Relaxed crystal structures

CsBrF4 (Immm), relaxed in r2SCAN:
{"group": "Immm", "cell": {"a": 5.542, "b": 6.923, "c": 12.298}, "sites": [["Cs", "4i", 0, 0, 0.2163], ["Br", "2b", 0, 0.5, 0.5], ["Br", "2d", 0.5, 0, 0.5], ["F", "4g", 0, 0.2247, 0], ["F", "4j", 0.5, 0, 0.3436], ["F", "8l", 0, 0.308, 0.388]]}

CsTaF6 (Ia-3), relaxed in r2SCAN:
{"group": "Ia-3", "cell": {"a": 10.932}, "sites": [["Cs", "8b", 0.25, 0.25, 0.25], ["Ta", "8a", 0, 0, 0], ["F", "48e", 0.1358, -0.0543, 0.0951]]}

CsTaF6 (Pa-3), relaxed in r2SCAN:
{"group": "Pa-3", "cell": {"a": 8.498}, "sites": [["Cs", "4b", 0.5, 0.5, 0.5], ["Ta", "4a", 0, 0, 0], ["F", "24d", 0.1363, 0.1627, -0.073]]}

Cs2Hf2TaF15 (P4/m), relaxed in r2SCAN:
{"group": "P4/m", "cell": {"a": 6.263, "c": 12.411}, "sites": [["Cs", "2h", 0.5, 0.5, 0.2054], ["Ta", "1a", 0, 0, 0], ["Hf", "2g", 0, 0, 0.3343], ["F", "2g", 0, 0, 0.1559], ["F", "1b", 0, 0, 0.5], ["F", "4j", 0.2161, 0.2113, 0], ["F", "8l", 0.1589, 0.2659, 0.3132]]}

CsTaF6 (Iba2), no spin, relaxed in r2SCAN:
{"group": "Iba2", "cell": {"a": 10.968, "b": 11.063, "c": 10.798}, "sites": [["Cs", "8c", 0.2678, 0.0194, 0.275], ["Ta", "8c", -0.0235, 0.7431, -0.0049], ["F", "8c", 0.1106, 0.6866, 0.0901], ["F", "8c", -0.1582, 0.7945, -0.1049], ["F", "8c", 0.0713, 0.875, -0.0635], ["F", "8c", -0.1212, 0.6096, 0.0495], ["F", "8c", -0.0807, 0.838, 0.1297], ["F", "8c", 0.0276, 0.6452, -0.1418]]}

Cs4Ta3SbF24 (R-3), relaxed in r2SCAN:
{"group": "R-3", "cell": {"a": 12.046, "c": 14.638}, "sites": [["Cs", "3b", 0, 0, 0.5], ["Cs", "9d", 0.5, 0, 0.5], ["Sb", "3a", 0, 0, 0], ["Ta", "9e", 0.5, 0, 0], ["F", "18f", 0.064, 0.1475, 0.0752], ["F", "18f", 0.2873, 0.2762, 0.3484], ["F", "18f", 0.2148, 0.3699, 0.2081], ["F", "18f", 0.2964, 0.5028, 0.365]]}

Cs8Ta7SbF48 (R-3), relaxed in r2SCAN:
{"group": "R-3", "cell": {"a": 12.038, "c": 29.346}, "sites": [["Cs", "6c", 0, 0, 0.25], ["Cs", "18f", 0.4998, 0.0006, 0.2502], ["Sb", "3a", 0, 0, 0], ["Ta", "3b", 0, 0, 0.5], ["Ta", "9e", 0.5, 0, 0], ["Ta", "9d", 0.5, 0, 0.5], ["F", "18f", -0.0648, -0.1476, 0.0375], ["F", "18f", -0.0602, -0.1481, 0.5377], ["F", "18f", -0.2879, -0.2767, 0.1741], ["F", "18f", -0.2872, -0.2761, 0.6746], ["F", "18f", -0.2145, -0.3698, 0.1042], ["F", "18f", -0.2174, -0.3715, 0.6045], ["F", "18f", -0.2963, -0.5032, 0.1823], ["F", "18f", -0.2958, -0.5026, 0.6831]]}

Cs8Ta7SbF48 (R-3), relaxed in r2SCAN:
{"group": "R-3", "cell": {"a": 15.746, "c": 16.225}, "sites": [["Cs", "6c", 0, 0, 0.2499], ["Cs", "18f", 0.5002, 0.0002, 0.2502], ["Sb", "3a", 0, 0, 0], ["Ta", "3b", 0, 0, 0.5], ["Ta", "9e", 0.5, 0, 0], ["Ta", "9d", 0.5, 0, 0.5], ["F", "18f", 0.083, 0.1074, 0.0686], ["F", "18f", 0.083, 0.1083, 0.569], ["F", "18f", 0.583, 0.1082, 0.0691], ["F", "18f", 0.3918, -0.0253, 0.0691], ["F", "18f", 0.5253, -0.083, 0.069], ["F", "18f", 0.583, 0.1084, 0.5689], ["F", "18f", 0.3918, -0.0253, 0.5691], ["F", "18f", 0.5255, -0.0827, 0.5691]]}

Cs8Ta7SbF48 (R3), relaxed in r2SCAN:
{"group": "R3", "cell": {"a": 15.151, "c": 18.709}, "sites": [["Cs", "3a", 0, 0, 0.275], ["Cs", "3a", 0, 0, 0.8239], ["Cs", "9b", 0.1824, -0.1458, 0.6107], ["Cs", "9b", 0.1268, -0.2033, 0.121], ["Sb", "3a", 0, 0, 0.0444], ["Ta", "3a", 0, 0, 0.4993], ["Ta", "9b", 0.5118, 0.0178, 0.0255], ["Ta", "9b", 0.4897, -0.0016, 0.5346], ["F", "9b", 0.0831, -0.0299, 0.1035], ["F", "9b", -0.0833, 0.0298, -0.015], ["F", "9b", 0.0405, -0.0771, 0.5567], ["F", "9b", -0.0443, 0.0719, 0.4383], ["F", "9b", 0.5991, 0.1525, 0.0602], ["F", "9b", 0.429, -0.1155, -0.0117], ["F", "9b", 0.6305, 0.0121, -0.0026], ["F", "9b", 0.3945, 0.0245, 0.053], ["F", "9b", 0.5082, 0.0732, -0.0656], ["F", "9b", 0.5156, -0.038, 0.1163], ["F", "9b", 0.6147, 0.1208, 0.5534], ["F", "9b", 0.3639, -0.1252, 0.5176], ["F", "9b", 0.5562, -0.0799, 0.5419], ["F", "9b", 0.4178, 0.0706, 0.5253], ["F", "9b", 0.5244, 0.0164, 0.4356], ["F", "9b", 0.4607, -0.0181, 0.6345]]}

CsTaF6 (R3), no spin, relaxed in r2SCAN:
{"group": "R3", "cell": {"a": 15.184, "c": 18.713}, "sites": [["Cs", "3a", 0, 0, 0.275], ["Cs", "3a", 0, 0, 0.8229], ["Cs", "9b", 0.1825, -0.1455, 0.6093], ["Cs", "9b", 0.1272, -0.2041, 0.1213], ["Ta", "3a", 0, 0, 0.0432], ["Ta", "3a", 0, 0, 0.4985], ["Ta", "9b", 0.5115, 0.0178, 0.0248], ["Ta", "9b", 0.49, -0.001, 0.5338], ["F", "9b", 0.0791, -0.0357, 0.1025], ["F", "9b", -0.0792, 0.0356, -0.0168], ["F", "9b", 0.0396, -0.0776, 0.5558], ["F", "9b", -0.0434, 0.0723, 0.4375], ["F", "9b", 0.598, 0.1518, 0.0604], ["F", "9b", 0.4296, -0.1149, -0.0132], ["F", "9b", 0.6304, 0.0129, -0.0034], ["F", "9b", 0.3941, 0.0237, 0.0524], ["F", "9b", 0.5083, 0.074, -0.0659], ["F", "9b", 0.5149, -0.0388, 0.1153], ["F", "9b", 0.6141, 0.1221, 0.5522], ["F", "9b", 0.3652, -0.1252, 0.5172], ["F", "9b", 0.5584, -0.0775, 0.54], ["F", "9b", 0.4166, 0.0694, 0.5256], ["F", "9b", 0.5234, 0.0176, 0.4347], ["F", "9b", 0.4626, -0.0182, 0.6339]]}
